Relaxed point defects in CuTaS3 (P-1)

Each is one defect in a periodic cell, named by the atoms that it adds and removes. Nearby atoms may have rearranged, and its site needn't be the most stable one. Unless it was free, the lattice is the bulk crystal's, which may come from another functional.

One interstitial H atom (Cu10HS30Ta10, charge +1), loosely relaxed in r2SCAN:
51
Lattice="-8.452 0.028 -5.7454 -6.8954 -5.3883 5.935 -6.9395 5.2981 5.9686" pbc="T T T"
Ta -8.838 0.802 -2.878
Ta -11.915 -0.796 -2.72
S -6.78 0.886 -1.524
S -9.875 -0.772 -1.394
S -12.97 0.877 -1.382
S -12.736 -2.66 -1.347
Cu -8.843 -2.655 -0.645
Cu -11.851 2.699 -0.641
Cu -6.586 -2.684 0.939
Cu -9.62 2.665 0.93
Cu -12.708 -2.655 0.955
Cu -15.81 2.643 1.004
S -5.44 -0.829 1.59
S -8.528 0.794 1.621
S -2.392 0.812 1.558
S -5.697 2.691 1.561
S -11.624 -4.486 1.74
S -8.76 -2.658 1.651
S -14.893 -2.645 1.701
S -11.586 -0.801 1.651
S -14.691 0.808 1.729
S -11.801 2.729 1.682
S -14.688 4.479 1.735
Ta -12.65 0.767 3.019
Ta -6.511 0.766 2.981
Ta -9.366 -4.55 3.143
Ta -9.605 -0.765 3.107
Ta -15.727 -0.828 3.173
Ta -12.802 4.348 3.262
S -7.589 -0.801 4.431
S -7.391 2.635 4.446
S -7.5 -4.548 4.488
S -10.445 -2.699 4.457
S -13.72 -0.802 4.509
S -16.833 0.796 4.548
S -10.694 0.831 4.476
S -10.682 4.527 4.459
S -16.556 -2.72 4.562
S -19.875 -0.839 4.586
S -13.595 2.583 4.586
Cu -6.454 -2.641 5.144
Cu -12.614 -2.666 5.188
Cu -9.579 2.686 5.188
H -18.124 0.19 6.605
Cu -10.391 -2.725 6.773
S -9.297 -0.878 7.508
S -9.527 2.653 7.503
S -15.466 -0.846 7.603
S -12.402 0.775 7.576
Ta -10.356 0.742 8.854
Ta -13.403 -0.947 8.963

One interstitial H atom (Cu10HS30Ta10, charge -1), loosely relaxed in r2SCAN:
51
Lattice="-8.452 0.028 -5.7454 -6.8954 -5.3883 5.935 -6.9395 5.2981 5.9686" pbc="T T T"
Ta -8.554 0.894 -2.875
Ta -11.786 -0.721 -2.774
S -12.739 -2.675 -1.407
S -9.859 -0.79 -1.438
S -12.98 0.827 -1.359
S -6.887 0.651 -1.116
Cu -8.774 -2.63 -0.681
Cu -11.868 2.674 -0.626
Cu -12.637 -2.617 0.867
Cu -15.87 2.521 1.003
Cu -9.704 2.651 0.953
S -11.55 -4.504 1.605
S -8.728 -2.665 1.635
S -5.443 -0.869 1.604
S -2.317 0.814 1.557
S -5.675 2.655 1.602
S -14.845 -2.623 1.665
S -11.579 -0.806 1.658
S -14.695 0.717 1.725
S -8.563 0.841 1.704
S -11.879 2.699 1.696
S -14.818 4.297 1.773
H -13.701 -4.475 2.491
Ta -6.471 0.723 2.975
Ta -12.821 4.702 3.032
Ta -9.554 -4.582 3.05
Ta -9.615 -0.797 3.076
Ta -12.687 0.787 3.089
Ta -15.81 -0.805 3.239
S -7.563 -4.547 4.419
S -7.593 -0.838 4.434
S -7.421 2.602 4.44
S -10.725 4.519 4.428
S -10.458 -2.72 4.464
S -13.721 -0.879 4.498
S -10.698 0.773 4.499
S -13.541 2.632 4.494
S -16.573 -2.752 4.551
S -19.889 -0.863 4.591
S -16.833 0.819 4.557
Cu -6.449 -2.675 5.097
Cu -12.648 -2.761 5.225
Cu -9.619 2.671 5.16
Cu -10.378 -2.761 6.78
Cu -13.487 2.588 6.798
S -9.3 -0.902 7.528
S -12.416 0.708 7.541
S -9.585 2.613 7.484
S -15.446 -0.885 7.578
Ta -10.438 0.724 8.866
Ta -13.49 -0.929 9.009
